Relaxed structures from a DFT study of these cases:
- a (100) superlattice of rutile TiO2 and GeO2; 7 and 1 cation planes in turn, stress-free
- rutile GeO2; stress-free

They can include metastable forms, forms that only their symmetry keeps from distorting, and reference structures, such as a clean host or a free molecule. Many lattices were held, and may come from another functional. Learned potentials proposed many of the starting structures, and made any amorphous part.

A crystal, started in the rutile structure (GeTi7O16), relaxed in PBEsol with the lattice free:
{"group": "P2/m", "cell": {"a": 4.574, "b": 2.929, "c": 18.313, "beta": 90.13}, "sites": [["Ge", "1f", 0, 0.5, 0.5], ["O", "2m", 0.1885, 0, 0.4521], ["O", "2m", 0.1908, 0, 0.6994], ["O", "2m", 0.1967, 0, 0.9512], ["O", "2m", 0.2027, 0, 0.2032], ["O", "2n", 0.2982, 0.5, 0.8253], ["O", "2n", 0.2986, 0.5, 0.5724], ["O", "2n", 0.3042, 0.5, 0.0772], ["O", "2n", 0.3118, 0.5, 0.3292], ["Ti", "1b", 0, 0.5, 0], ["Ti", "2m", 0.4983, 0, 0.3783], ["Ti", "2m", 0.4998, 0, 0.1261], ["Ti", "2n", 0.0007, 0.5, 0.7484]]}

A crystal, started in the rutile structure (GeTi7O16), relaxed in r2SCAN+rVV10 with the lattice free:
{"group": "P2/m", "cell": {"a": 4.562, "b": 2.939, "c": 18.277, "beta": 90.14}, "sites": [["Ge", "1f", 0, 0.5, 0.5], ["O", "2m", 0.1881, 0, 0.4522], ["O", "2m", 0.1912, 0, 0.6991], ["O", "2m", 0.1974, 0, 0.9513], ["O", "2m", 0.2031, 0, 0.2034], ["O", "2n", 0.2978, 0.5, 0.8252], ["O", "2n", 0.2979, 0.5, 0.5719], ["O", "2n", 0.3035, 0.5, 0.0774], ["O", "2n", 0.3116, 0.5, 0.3295], ["Ti", "1b", 0, 0.5, 0], ["Ti", "2m", 0.4988, 0, 0.3786], ["Ti", "2m", 0.4999, 0, 0.8738], ["Ti", "2n", 0.0001, 0.5, 0.7481]]}

A crystal, started in the rutile structure (GeTi7O16), relaxed in LDA with the lattice free:
{"group": "P2/m", "cell": {"a": 4.533, "b": 2.909, "c": 18.155, "beta": 90.12}, "sites": [["Ge", "1f", 0, 0.5, 0.5], ["O", "2m", 0.1882, 0, 0.4519], ["O", "2m", 0.1923, 0, 0.6992], ["O", "2m", 0.1977, 0, 0.9512], ["O", "2m", 0.2029, 0, 0.2032], ["O", "2n", 0.2979, 0.5, 0.8253], ["O", "2n", 0.2989, 0.5, 0.5721], ["O", "2n", 0.303, 0.5, 0.0772], ["O", "2n", 0.3103, 0.5, 0.3291], ["Ti", "1b", 0, 0.5, 0], ["Ti", "2m", 0.4984, 0, 0.3782], ["Ti", "2m", 0.5, 0, 0.8739], ["Ti", "2n", 0.0003, 0.5, 0.7483]]}
